Relaxed point defects in Cd2ZnO3 (Imm2)

Each is one defect in a periodic cell, named by the atoms that it adds and removes. Nearby atoms may have rearranged, and its site needn't be the most stable one. Unless it was free, the lattice is the bulk crystal's, which may come from another functional.

N in place of one O atom (Cd18NO26Zn9, charge +1, atomic moments summing to 1.7 μB), loosely relaxed in r2SCAN:
54
Lattice="-10.2661 0 0 -5.133 -5.2081 -7.3816 -5.133 -5.2081 7.3816" pbc="T T T"
Zn -15.392 -5.212 -7.364
Zn -11.972 -5.209 -7.357
Zn -8.546 -5.207 -7.357
O -13.686 -5.223 -6.328
O -10.255 -5.211 -6.336
O -6.838 -5.205 -6.329
Cd -13.686 -6.915 -4.921
Cd -10.269 -6.903 -4.919
Cd -6.853 -6.89 -4.914
Cd -13.677 -3.518 -4.943
Cd -10.273 -3.514 -4.931
Cd -6.857 -3.509 -4.928
O -11.979 -6.822 -3.555
O -8.555 -6.818 -3.552
O -11.98 -3.601 -3.562
O -8.556 -3.594 -3.562
O -5.129 -3.577 -3.558
O -15.4 -6.837 -3.535
Zn -15.392 -5.205 -2.444
Zn -11.965 -5.212 -2.447
Zn -8.556 -5.206 -2.445
Cd -5.131 -1.715 -2.428
O -13.682 -5.207 -1.413
O -10.259 -5.21 -1.405
O -6.829 -5.192 -1.424
O -17.124 -8.801 -1.085
O -13.699 -8.818 -1.118
O -10.283 -8.809 -1.094
O -10.27 -1.616 -1.086
O -6.845 -1.609 -1.098
O -3.415 -1.606 -1.101
Cd -13.692 -6.916 -0.021
Cd -10.268 -6.912 -0.008
Cd -6.831 -6.891 -0.018
Cd -13.688 -3.513 -0.01
Cd -10.255 -3.518 -0.005
Cd -6.846 -3.515 0.001
O -8.54 -6.829 1.339
O -15.383 -6.817 1.354
O -11.983 -6.79 1.378
O -11.976 -3.592 1.372
O -8.55 -3.622 1.381
O -5.122 -3.594 1.357
Zn -15.392 -5.21 2.465
Zn -11.998 -5.186 2.49
Zn -8.549 -5.247 2.486
O -13.693 -5.206 3.514
N -10.26 -5.214 3.455
O -6.831 -5.224 3.497
Cd -13.701 -6.913 4.921
Cd -6.826 -6.917 4.912
Cd -13.704 -3.507 4.925
Cd -10.301 -3.526 4.937
Cd -6.841 -3.521 4.898

N in place of one O atom (Cd18NO26Zn9, charge +3, atomic moments summing to 1.5 μB), loosely relaxed in r2SCAN:
54
Lattice="-10.2661 0 0 -5.133 -5.2081 -7.3816 -5.133 -5.2081 7.3816" pbc="T T T"
O -13.679 -5.491 -6.406
O -6.83 -5.174 -6.357
O -10.284 -5.183 -6.305
Cd -6.917 -6.869 -4.953
Cd -10.315 -6.904 -4.895
Cd -10.08 -3.532 -4.855
Cd -13.16 -4.345 -4.781
O -15.394 -6.761 -3.639
O -12.093 -6.756 -3.584
O -8.579 -6.838 -3.553
O -8.305 -3.62 -3.559
O -11.792 -3.613 -3.433
Zn -8.465 -5.24 -2.468
Cd -12.046 -8.657 -2.403
Cd -15.513 -8.628 -2.393
Zn -11.886 -5.261 -2.322
Zn -15.321 -5.541 -2.206
O -6.774 -5.311 -1.379
O -10.147 -5.233 -1.412
O -13.657 -5.141 -1.386
O -6.787 -1.677 -1.185
O -10.246 -1.608 -1.158
O -10.291 -8.816 -1.074
O -3.427 -1.543 -1.113
O -17.239 -8.838 -1.04
O -13.775 -8.695 -1.048
Cd -10.399 -6.914 -0.12
Cd -10.326 -3.487 -0.083
Cd -6.803 -3.536 -0.057
Zn -13.712 -10.354 0.025
Cd -17.091 -7.001 0.025
Cd -3.461 -3.412 0.034
Zn -6.798 -0.102 -0.037
Zn -10.273 -0.045 -0.013
Cd -13.773 -6.832 0.12
O -8.564 -3.842 1.189
O -11.978 -6.728 1.344
O -11.973 -3.538 1.327
O -5.167 -3.585 1.382
O -15.534 -6.829 1.464
O -9.098 -7.06 1.955
Cd -11.922 -8.663 2.312
Cd -8.611 -2.046 2.387
Zn -5.185 -5.168 2.517
Zn -12.03 -5.113 2.46
Zn -8.603 -5.025 2.675
N -9.605 -7.854 2.807
O -13.717 -5.223 3.479
O -10.338 -5.059 3.541
O -6.9 -5.147 3.548
Cd -13.682 -6.908 4.881
Cd -6.847 -6.865 4.914
Cd -10.228 -6.732 4.921
Cd -3.498 -3.545 4.878

N in place of one O atom (Cd18NO26Zn9, atomic moments summing to 0.8 μB), loosely relaxed in r2SCAN:
54
Lattice="-10.2661 0 0 -5.133 -5.2081 -7.3816 -5.133 -5.2081 7.3816" pbc="T T T"
Zn -15.392 -5.212 -7.364
Zn -11.971 -5.203 -7.36
Zn -8.549 -5.204 -7.362
O -13.681 -5.215 -6.325
O -10.255 -5.215 -6.329
O -6.835 -5.234 -6.326
Cd -13.695 -6.909 -4.918
Cd -10.273 -6.909 -4.919
Cd -6.842 -6.92 -4.907
Cd -13.682 -3.499 -4.944
Cd -10.266 -3.506 -4.939
Cd -6.857 -3.514 -4.949
O -11.98 -6.819 -3.554
O -8.556 -6.823 -3.553
O -11.974 -3.596 -3.566
O -8.553 -3.597 -3.565
O -5.134 -3.584 -3.572
O -15.395 -6.816 -3.536
Zn -11.966 -5.207 -2.448
Zn -8.552 -5.209 -2.448
Zn -5.127 -5.198 -2.447
O -13.678 -5.177 -1.419
O -10.256 -5.211 -1.409
O -6.832 -5.195 -1.422
O -17.105 -8.801 -1.089
O -13.68 -8.797 -1.083
O -10.261 -8.811 -1.099
O -10.279 -1.625 -1.083
O -6.856 -1.611 -1.09
O -3.434 -1.599 -1.119
Cd -13.72 -6.889 -0.028
Cd -10.275 -6.913 0.001
Cd -6.85 -6.902 -0.02
Cd -13.669 -3.499 -0.001
Cd -10.263 -3.528 0.003
Cd -6.839 -3.523 -0.001
O -12.01 -6.828 1.335
O -8.543 -6.809 1.346
O -15.409 -6.812 1.356
O -11.966 -3.632 1.395
O -8.543 -3.603 1.368
O -5.115 -3.59 1.353
Zn -11.974 -5.258 2.513
Zn -15.393 -5.208 2.47
Zn -8.558 -5.211 2.505
O -13.7 -5.22 3.516
N -10.256 -5.189 3.477
O -6.82 -5.204 3.507
Cd -13.711 -6.914 4.923
Cd -10.297 -6.926 4.931
Cd -6.839 -6.905 4.903
Cd -13.681 -3.522 4.919
Cd -10.258 -3.54 4.912
Cd -6.849 -3.515 4.921

N in place of one O atom (Cd18NO26Zn9, charge +2, atomic moments summing to 0.8 μB), loosely relaxed in r2SCAN:
54
Lattice="-10.2661 0 0 -5.133 -5.2081 -7.3816 -5.133 -5.2081 7.3816" pbc="T T T"
O -13.627 -5.617 -6.453
O -6.783 -5.202 -6.367
O -10.239 -5.24 -6.312
Cd -10.309 -6.927 -4.874
Cd -6.886 -6.875 -4.939
Cd -10.098 -3.567 -4.889
Cd -13.421 -4.299 -4.838
O -15.384 -6.723 -3.604
O -8.283 -3.646 -3.615
O -8.559 -6.851 -3.547
O -12.063 -6.847 -3.538
O -11.851 -3.696 -3.547
Zn -8.481 -5.238 -2.472
Zn -11.925 -5.282 -2.37
Cd -12.01 -8.725 -2.34
Cd -15.492 -8.581 -2.287
Zn -15.379 -5.527 -2.145
O -10.183 -5.241 -1.431
O -13.682 -5.134 -1.385
O -6.829 -5.322 -1.317
O -10.253 -1.635 -1.249
O -6.739 -1.644 -1.25
O -3.42 -1.522 -1.17
O -10.246 -8.816 -1.02
O -13.733 -8.681 -0.981
O -17.227 -8.785 -0.947
Cd -10.337 -6.895 -0.053
Cd -10.323 -3.484 -0.099
Cd -6.831 -3.472 -0.072
Zn -13.672 -10.386 0.019
Cd -3.479 -3.367 -0.004
Zn -10.231 -0.106 -0.043
Zn -6.757 -0.108 -0.037
Cd -6.973 -6.956 0.184
Cd -13.779 -6.797 0.152
O -8.572 -3.842 1.19
O -11.992 -3.516 1.29
O -11.982 -6.694 1.358
O -5.178 -3.586 1.354
O -15.538 -6.823 1.485
O -9.052 -6.946 1.928
Cd -11.826 -8.659 2.288
Cd -8.587 -2.077 2.45
Zn -12.005 -5.07 2.472
Zn -5.192 -5.148 2.524
Zn -8.651 -5.068 2.673
N -9.62 -7.805 2.834
O -13.716 -5.182 3.482
O -6.91 -5.147 3.548
O -10.368 -4.909 3.585
Cd -6.871 -6.951 4.821
Cd -13.648 -6.923 4.826
Cd -10.208 -6.805 4.774
Cd -13.718 -3.54 4.928

N in place of one O atom (Cd48NO71Zn24, charge -1), relaxed in r2SCAN:
144
Lattice="10.2661 0 -9.8422 10.2661 0 9.8422 0 -10.4162 -9.8422" pbc="T T T"
Zn 10.267 -10.389 -19.642
O 10.265 -8.83 -15.834
Cd 10.272 -6.847 -14.793
Zn 6.849 -10.415 -14.741
O 5.134 -10.415 -13.714
O 8.56 -6.838 -13.36
O 11.975 -6.843 -13.355
Cd 5.152 -8.714 -12.314
Cd 8.564 -8.739 -12.3
Cd 11.967 -8.744 -12.296
Cd 15.381 -8.715 -12.316
Zn 8.564 -5.209 -12.279
Zn 11.966 -5.208 -12.282
O 6.845 -5.208 -11.247
O 10.267 -5.208 -11.227
O 13.688 -5.208 -11.25
O 3.441 -8.816 -10.949
O 6.848 -8.82 -10.928
O 10.265 -8.833 -10.914
O 13.686 -8.822 -10.929
O 17.092 -8.812 -10.948
O 10.268 -1.583 -10.914
Cd 6.863 -6.912 -9.855
Cd 13.669 -6.912 -9.859
Cd 6.861 -3.504 -9.854
Cd 13.667 -3.504 -9.857
Zn 3.426 -10.409 -9.808
Zn 17.108 -10.406 -9.809
Cd 10.265 -6.92 -9.847
Cd 10.264 -3.496 -9.845
O 1.717 -10.394 -8.773
O 18.818 -10.393 -8.773
O 5.159 -6.822 -8.484
O 8.561 -6.822 -8.468
O 11.972 -6.822 -8.472
O 15.375 -6.821 -8.488
O 8.56 -3.594 -8.468
O 11.97 -3.594 -8.469
Cd 1.693 -8.68 -7.368
Cd 5.122 -8.71 -7.376
Cd 8.553 -8.731 -7.387
Cd 11.979 -8.729 -7.387
Cd 15.41 -8.708 -7.377
Cd 18.839 -8.678 -7.369
Zn 5.143 -5.211 -7.369
Zn 8.56 -5.208 -7.355
Zn 11.971 -5.209 -7.358
Zn 15.387 -5.21 -7.372
Cd 8.555 -1.685 -7.386
Cd 11.979 -1.686 -7.385
O 3.449 -5.207 -6.345
O 6.853 -5.207 -6.325
O 10.267 -5.211 -6.32
O 13.679 -5.208 -6.327
O 17.08 -5.207 -6.346
O 3.415 -8.803 -6.007
O 6.843 -8.809 -6.017
O 10.266 -8.799 -6.019
O 13.689 -8.807 -6.018
O 17.116 -8.803 -6.009
O 6.844 -1.609 -6.017
O 10.267 -1.626 -6.017
O 13.691 -1.609 -6.018
Zn 10.267 -10.411 -4.9
Cd 3.378 -6.887 -4.931
Cd 6.835 -6.908 -4.925
Cd 10.267 -6.91 -4.919
Cd 13.698 -6.908 -4.926
Cd 17.155 -6.888 -4.931
Cd 3.379 -3.524 -4.931
Cd 6.835 -3.507 -4.923
Cd 10.266 -3.515 -4.916
Cd 13.698 -3.508 -4.926
Cd 17.152 -3.526 -4.929
Zn 10.267 -0.018 -4.894
Zn 13.686 0 -4.898
O 8.557 -10.397 -3.862
O 11.978 -10.397 -3.862
O 8.555 -0.023 -3.859
O 11.98 -0.025 -3.859
O 15.402 -0.002 -3.872
O 5.114 -6.821 -3.573
O 8.55 -6.815 -3.558
O 11.984 -6.816 -3.558
O 15.42 -6.82 -3.573
O 5.113 -3.596 -3.571
O 8.55 -3.605 -3.556
O 11.984 -3.605 -3.557
O 15.418 -3.596 -3.571
O 1.705 -3.579 -3.521
O 18.822 -3.576 -3.514
Cd 8.553 -8.705 -2.451
Zn 5.119 -5.21 -2.461
Zn 15.413 -5.209 -2.46
Cd 1.7 -1.681 -2.46
Cd 5.113 -1.7 -2.474
Cd 15.418 -1.702 -2.471
Cd 18.832 -1.676 -2.455
Cd 11.979 -8.707 -2.45
Zn 8.557 -5.211 -2.43
Zn 11.976 -5.211 -2.432
Cd 8.553 -1.714 -2.448
Cd 11.982 -1.716 -2.448
O 6.828 -5.211 -1.431
O 10.268 -5.21 -1.405
O 13.705 -5.208 -1.43
O 10.265 -8.788 -1.085
O 3.417 -1.597 -1.089
O 6.824 -1.603 -1.106
O 10.268 -1.631 -1.086
O 13.709 -1.605 -1.102
O 17.115 -1.596 -1.086
Cd 6.816 -6.905 -0.022
Cd 10.265 -6.89 0.031
Cd 13.723 -6.906 -0.026
Cd 6.807 -3.513 -0.027
Cd 10.266 -3.529 0.031
Cd 13.716 -3.514 -0.02
Zn 6.841 -0.011 0.035
Zn 10.267 -0.029 0.04
Zn 13.693 -0.01 0.037
O 5.134 0 1.071
O 8.552 -0.023 1.067
O 11.982 -0.023 1.068
O 15.402 0.001 1.071
O 8.512 -6.813 1.335
O 12.025 -6.821 1.327
O 8.505 -3.602 1.325
O 12.019 -3.605 1.335
O 5.105 -3.597 1.356
O 15.422 -3.597 1.359
Zn 8.589 -5.202 2.506
Zn 11.938 -5.218 2.505
Cd 5.143 -1.709 2.463
Cd 8.574 -1.739 2.468
Cd 11.963 -1.738 2.471
Cd 15.391 -1.707 2.463
N 10.264 -5.213 3.489
O 6.852 -1.615 3.83
O 10.268 -1.597 3.846
O 13.685 -1.611 3.832
Cd 10.259 -3.577 4.89
Zn 6.851 -0.005 4.941
Zn 13.686 -0.001 4.943

One O vacancy (Cd20O29Zn10), relaxed in HSE06:
59
Lattice="8.5935 -5.2108 2.4624 17.187 0 0 22.3431 -5.2108 12.3121" pbc="T T T"
Zn 12.006 -5.201 2.516
Zn 15.464 -5.207 2.48
Zn 22.34 -5.215 2.479
Zn 25.77 -5.179 2.499
Cd 8.593 -1.714 2.484
Cd 12.003 -1.722 2.503
Cd 15.44 -1.674 2.459
Cd 18.926 -1.688 2.457
Cd 22.364 -1.727 2.492
O 13.748 -5.229 3.546
O 17.203 -5.239 3.514
O 20.627 -5.233 3.546
O 10.287 -5.146 3.592
O 24.058 -5.15 3.573
O 13.745 -1.632 3.833
O 17.183 -1.629 3.807
O 20.624 -1.63 3.83
O 24.067 -1.643 3.847
O 10.3 -1.646 3.854
Cd 17.187 -3.552 4.919
Cd 13.682 -3.524 4.942
Cd 20.681 -3.526 4.937
Cd 24.303 -3.488 5.071
Cd 27.242 -3.487 5.087
O 22.444 -3.59 6.246
O 15.449 -3.581 6.262
O 18.921 -3.58 6.265
O 29.11 -3.585 6.254
Zn 18.905 -5.207 7.398
Zn 22.348 -5.204 7.384
Zn 29.206 -5.204 7.385
Zn 32.652 -5.207 7.398
Zn 25.777 -5.387 7.525
O 20.64 -5.187 8.443
O 30.917 -5.178 8.444
O 17.185 -5.224 8.459
O 24.081 -5.204 8.458
O 27.472 -5.199 8.461
Cd 34.387 -7.085 9.691
Cd 20.6 -6.896 9.834
Cd 30.96 -6.901 9.82
Cd 24.033 -6.927 9.881
Cd 27.492 -6.925 9.883
O 32.723 -6.84 11.124
O 25.76 -6.829 11.223
O 29.24 -6.82 11.178
O 36.038 -6.83 11.153
O 39.495 -6.809 11.213
Cd 42.966 -8.751 12.32
Cd 29.221 -8.703 12.311
Cd 32.668 -8.683 12.31
Cd 36.077 -8.684 12.321
Cd 39.518 -8.706 12.327
Zn 32.685 -5.235 12.299
O 30.948 -8.792 13.646
O 34.37 -8.807 13.675
O 37.794 -8.785 13.672
O 41.242 -8.794 13.671
O 44.691 -8.805 13.66

Na in place of one Cd atom (Cd17NaO27Zn9, charge +1), loosely relaxed in r2SCAN:
54
Lattice="-10.2661 0 0 -5.133 -5.2081 -7.3816 -5.133 -5.2081 7.3816" pbc="T T T"
Zn -12.013 -5.201 -7.312
Zn -8.515 -5.201 -7.315
O -13.736 -5.201 -6.32
O -10.26 -5.221 -6.348
O -6.782 -5.192 -6.33
Cd -6.728 -3.504 -4.96
Cd -17.061 -6.905 -4.936
Cd -13.764 -6.912 -4.924
Cd -10.28 -6.891 -4.885
Cd -10.266 -3.539 -4.94
Cd -3.537 -3.535 -4.931
O -12.044 -3.572 -3.681
O -8.473 -3.571 -3.694
O -12.036 -6.841 -3.573
O -8.51 -6.84 -3.579
O -15.411 -6.773 -3.468
O -5.141 -3.558 -3.448
Zn -11.978 -5.18 -2.523
Zn -8.537 -5.175 -2.533
Cd -11.975 -1.745 -2.461
Cd -8.575 -1.748 -2.467
Zn -5.138 -5.158 -2.379
Cd -5.144 -1.671 -2.364
Cd -15.417 -8.598 -2.267
O -10.254 -5.127 -1.612
O -10.266 -9.029 -1.366
O -13.637 -5.153 -1.371
O -6.885 -5.159 -1.359
O -10.268 -1.711 -1.105
O -6.895 -1.578 -1.064
O -3.383 -1.578 -1.066
O -13.596 -8.751 -1.011
O -17.222 -8.749 -1
Na -10.235 -7.02 -0.516
Cd -13.725 -6.846 -0.069
Cd -10.276 -3.646 -0.056
Cd -6.831 -6.848 -0.045
Cd -6.878 -3.449 0.063
Cd -3.413 -3.45 0.06
O -15.4 -6.826 1.309
O -11.937 -3.62 1.38
O -8.608 -3.62 1.388
O -5.139 -3.596 1.396
O -11.02 -6.763 1.564
O -9.48 -6.774 1.597
Zn -15.394 -5.226 2.47
Zn -11.817 -5.141 2.568
Zn -8.7 -5.141 2.579
O -13.603 -5.348 3.375
O -6.911 -5.343 3.38
O -10.262 -5.067 3.765
Cd -13.652 -3.603 4.785
Cd -6.892 -3.603 4.798
Zn -15.394 -5.251 7.301

Na in place of one Cd atom (Cd47NaO72Zn24, charge -1), relaxed in r2SCAN:
144
Lattice="10.2661 0 -9.8422 10.2661 0 9.8422 0 -10.4162 -9.8422" pbc="T T T"
Zn 10.267 -10.415 -19.679
O 10.266 -8.828 -15.853
Cd 10.266 -6.915 -14.791
O 5.143 -10.413 -13.711
O 15.391 -10.414 -13.71
O 8.562 -6.82 -13.405
O 11.97 -6.82 -13.406
Cd 5.134 -8.711 -12.308
Cd 8.556 -8.72 -12.314
Cd 11.973 -8.72 -12.315
Cd 15.397 -8.711 -12.308
Zn 8.559 -5.211 -12.287
Zn 11.972 -5.211 -12.287
O 6.85 -5.21 -11.252
O 13.682 -5.209 -11.252
O 10.266 -5.224 -11.248
O 3.437 -8.805 -10.937
O 6.851 -8.812 -10.941
O 10.265 -8.821 -10.941
O 13.679 -8.812 -10.942
O 17.094 -8.806 -10.937
O 10.267 -1.64 -10.931
Cd 6.836 -6.911 -9.851
Cd 13.697 -6.911 -9.851
Zn 3.42 -10.413 -9.82
Zn 17.111 -10.413 -9.82
Cd 10.266 -6.922 -9.847
Cd 6.842 -3.508 -9.849
Cd 10.265 -3.527 -9.838
Cd 13.688 -3.507 -9.849
O 8.556 -10.412 -8.783
O 11.976 -10.412 -8.784
O 5.128 -6.815 -8.493
O 8.553 -6.822 -8.483
O 11.98 -6.822 -8.483
O 15.407 -6.814 -8.495
O 8.549 -3.608 -8.475
O 11.981 -3.608 -8.475
Cd 1.686 -8.699 -7.421
Cd 5.106 -8.707 -7.395
Cd 8.549 -8.715 -7.379
Cd 11.982 -8.715 -7.379
Cd 15.425 -8.707 -7.397
Cd 18.848 -8.699 -7.423
Zn 5.122 -5.213 -7.369
Zn 8.552 -5.217 -7.358
Zn 11.98 -5.217 -7.358
Zn 15.413 -5.213 -7.37
Cd 8.556 -1.704 -7.382
Cd 11.977 -1.704 -7.382
O 3.428 -5.192 -6.316
O 6.836 -5.215 -6.336
O 10.267 -5.217 -6.329
O 13.698 -5.216 -6.338
O 17.107 -5.193 -6.317
O 3.401 -8.821 -6.024
O 6.825 -8.805 -6.029
O 10.266 -8.801 -6.017
O 13.708 -8.805 -6.031
O 17.131 -8.821 -6.027
O 6.838 -1.618 -6.021
O 10.266 -1.626 -6.013
O 13.694 -1.618 -6.02
Zn 6.839 -10.404 -4.896
Zn 10.266 -10.399 -4.878
Zn 13.694 -10.405 -4.897
Cd 3.406 -6.915 -4.948
Cd 6.831 -6.911 -4.926
Cd 10.266 -6.907 -4.909
Cd 13.702 -6.911 -4.928
Cd 17.126 -6.916 -4.949
Cd 3.411 -3.499 -4.918
Cd 6.829 -3.518 -4.93
Cd 10.265 -3.523 -4.915
Cd 13.7 -3.519 -4.931
Cd 17.118 -3.5 -4.918
Zn 6.853 -0.006 -4.907
Zn 10.267 -0.013 -4.898
Zn 13.68 -0.007 -4.905
O 8.545 -10.396 -3.864
O 11.989 -10.395 -3.865
O 8.557 -0.017 -3.859
O 11.976 -0.017 -3.858
O 5.112 -6.817 -3.567
O 8.538 -6.816 -3.567
O 11.995 -6.816 -3.569
O 15.421 -6.817 -3.568
O 5.124 -3.595 -3.553
O 8.537 -3.601 -3.572
O 11.993 -3.602 -3.572
O 15.405 -3.597 -3.553
O 1.707 -3.587 -3.541
O 18.823 -3.586 -3.54
Cd 1.708 -1.675 -2.462
Cd 5.14 -1.695 -2.465
Cd 8.567 -1.719 -2.454
Cd 11.965 -1.721 -2.454
Cd 15.393 -1.697 -2.465
Cd 18.826 -1.674 -2.461
Cd 8.577 -8.694 -2.428
Cd 11.955 -8.694 -2.428
Zn 5.131 -5.212 -2.441
Zn 8.581 -5.211 -2.427
Zn 11.951 -5.212 -2.427
Zn 15.4 -5.213 -2.441
O 6.839 -5.208 -1.42
O 10.267 -5.184 -1.44
O 13.693 -5.21 -1.419
O 10.266 -8.85 -1.108
O 3.427 -1.608 -1.099
O 6.848 -1.614 -1.093
O 10.266 -1.631 -1.073
O 13.685 -1.615 -1.093
O 17.106 -1.609 -1.099
Cd 6.901 -6.9 0.002
Na 10.269 -6.913 0.001
Cd 13.634 -6.901 0.004
Cd 10.264 -3.576 -0.001
Cd 6.857 -3.521 -0.005
Cd 13.673 -3.522 -0.005
Zn 6.846 -0.004 0.023
Zn 10.265 -0.015 0.023
Zn 13.685 -0.004 0.022
O 1.716 -0.02 1.056
O 5.136 -0.001 1.054
O 15.396 -0.002 1.053
O 18.817 -0.021 1.054
O 8.541 -6.814 1.39
O 11.995 -6.813 1.393
O 5.136 -3.598 1.357
O 8.553 -3.588 1.38
O 11.976 -3.589 1.379
O 15.394 -3.599 1.357
Zn 8.56 -5.227 2.471
Zn 11.973 -5.225 2.472
Cd 5.14 -1.701 2.455
Cd 8.562 -1.695 2.465
Cd 11.97 -1.695 2.464
Cd 15.392 -1.702 2.453
O 10.266 -5.19 3.531
O 6.845 -1.6 3.83
O 10.267 -1.591 3.843
O 13.687 -1.6 3.829
Cd 10.264 -3.497 4.927
